Relaxed point defects in BeZnGe2As4 (I-42m)

Each is one defect in a periodic cell, named by the atoms that it adds and removes. Nearby atoms may have rearranged, and its site needn't be the most stable one. Unless it was free, the lattice is the bulk crystal's, which may come from another functional.

B in place of one Be atom (As24BBe5Ge12Zn6, charge -1), relaxed in r2SCAN:
48
Lattice="2.7687 -8.306 -5.4933 2.7687 8.306 -5.4933 8.306 -2.7687 5.4933" pbc="T T T"
Ge 5.593 -2.719 -8.253
Ge 5.442 2.701 -8.283
As 4.094 -4.015 -6.769
As 7.012 -1.407 -6.752
As 4.022 1.428 -6.71
Zn 5.533 -5.518 -5.539
Be 8.277 -2.763 -5.493
Zn 5.545 0.03 -5.46
Be 2.775 2.81 -5.497
Zn 11.071 0.01 -5.432
As 4.082 -7.069 -4.313
As 12.662 -4.006 -4.29
As 6.981 -4.084 -4.209
As 4.082 -1.447 -4.213
As 9.565 -1.424 -4.214
As 7.043 1.466 -4.211
As 4.085 4.116 -4.206
Ge 5.56 -8.32 -2.805
Ge 8.315 -5.537 -2.76
Ge 11.037 -2.776 -2.774
Ge 2.763 0.023 -2.76
Ge 5.517 2.742 -2.767
Ge 5.512 -2.787 -2.728
Ge 8.309 0.02 -2.741
Ge 8.297 5.454 -2.707
As 6.857 -6.87 -1.306
As 4.18 -4.256 -1.274
As 6.839 -1.293 -1.256
As 4.219 1.319 -1.265
As 9.778 1.336 -1.277
As 9.74 -4.229 -1.242
As 1.287 -1.255 -1.18
As 6.803 4.177 -1.206
As 9.819 -9.848 -1.133
Be 5.565 -5.544 -0.027
Be 11.065 -5.508 -0.007
Zn 8.323 -2.727 0.005
B 0.055 -0.02 -0.004
Be 5.552 0.048 -0.002
Zn 8.369 2.804 0.005
Zn 2.806 -2.739 0.059
As 9.74 -6.768 1.284
As 6.893 -4.224 1.259
As 4.287 -1.274 1.305
As 9.798 -1.278 1.265
As 6.895 1.342 1.29
Ge 8.299 -5.488 2.742
Ge 8.331 -0.021 2.783

B in place of one Be atom (As48BBe11Ge24Zn12, charge +1), relaxed in r2SCAN:
96
Lattice="-8.306 -8.306 -5.4933 8.306 -8.306 -5.4933 5.5373 -5.5373 10.9866" pbc="T T T"
As 1.257 -15.357 -9.794
Ge -0.033 -13.854 -8.263
As 1.461 -18.069 -6.754
As -1.468 -15.14 -6.762
As 1.455 -12.557 -6.798
As -4.098 -12.503 -6.761
Zn 0.009 -16.593 -5.487
Be -2.782 -13.822 -5.49
Be 2.787 -13.83 -5.504
Zn -5.547 -11.054 -5.455
Zn 0.002 -11.09 -5.507
Zn 5.552 -11.056 -5.527
As 7.055 -9.557 -4.302
As 4.084 -18.087 -4.189
As 1.478 -15.139 -4.224
As -1.449 -12.535 -4.222
As 4.107 -12.508 -4.227
As -4.058 -9.618 -4.223
As 1.459 -9.626 -4.23
As -1.449 -6.988 -4.22
As 4.067 -6.98 -4.222
Ge 8.346 -11.06 -2.765
Ge -5.55 -8.344 -2.769
Ge 5.552 -8.269 -2.769
Ge 2.77 -16.608 -2.737
Ge 0.008 -13.844 -2.745
Ge 5.541 -13.834 -2.738
Ge -2.757 -11.085 -2.741
Ge 2.774 -11.073 -2.749
Ge 0 -8.314 -2.75
Ge -2.776 -5.549 -2.748
Ge 2.759 -5.524 -2.733
As 1.334 -17.937 -1.258
As -1.291 -15.307 -1.266
As 4.218 -15.289 -1.263
As -4.221 -12.389 -1.271
As 1.312 -12.38 -1.273
As 6.867 -12.355 -1.291
As -1.312 -9.766 -1.27
As 4.258 -9.758 -1.305
As -4.254 -6.864 -1.296
As 1.313 -6.855 -1.272
As -1.314 -4.242 -1.268
As 4.282 -20.891 -1.193
Zn 2.787 -19.388 0.04
Be 0.015 -16.616 0.013
Be 5.544 -16.591 -0.004
Zn 2.755 -13.833 0.018
Zn 8.328 -13.824 0.002
Be -5.522 -11.079 0.01
Be 0.004 -11.07 -0.001
Be 5.553 -11.062 -0.008
Zn -2.783 -8.319 -0.001
Zn 2.793 -8.306 -0.012
Be 0.002 -5.548 0.001
As 4.227 -17.896 1.269
As 1.288 -15.285 1.302
As 6.853 -15.278 1.267
As -1.314 -12.385 1.271
As 4.233 -12.373 1.263
As 9.794 -12.383 1.302
As 1.325 -9.762 1.26
As 6.863 -9.755 1.27
As 4.238 -6.852 1.27
As -1.324 -6.845 1.267
As 1.321 -4.24 1.271
Ge 8.298 -16.614 2.734
Ge 5.541 -13.824 2.75
Ge 2.785 -11.058 2.742
Ge 0.012 -8.298 2.731
Ge 2.786 -5.548 2.75
Ge 2.763 -16.594 2.754
Ge 11.086 -13.873 2.772
Ge -0.012 -13.802 2.775
Ge -2.738 -11.084 2.77
Ge 8.318 -11.066 2.751
Ge 5.552 -8.3 2.751
As 9.597 -15.154 4.223
As 4.089 -15.15 4.22
As 1.482 -12.522 4.222
As 7.001 -12.512 4.227
As -1.448 -9.598 4.22
As 4.092 -9.608 4.223
As 1.459 -6.991 4.217
As -1.513 -15.093 4.301
B -2.768 -13.839 5.49
Be 2.786 -13.839 5.494
Be 8.296 -13.836 5.495
Zn -0.012 -11.088 5.458
Zn 5.548 -11.053 5.513
Be 2.753 -8.322 5.488
Zn 5.541 -5.547 5.49
As 1.438 -9.639 6.762
As 6.992 -9.581 6.799
As 4.068 -7.001 6.761
Ge 5.501 -8.287 8.266
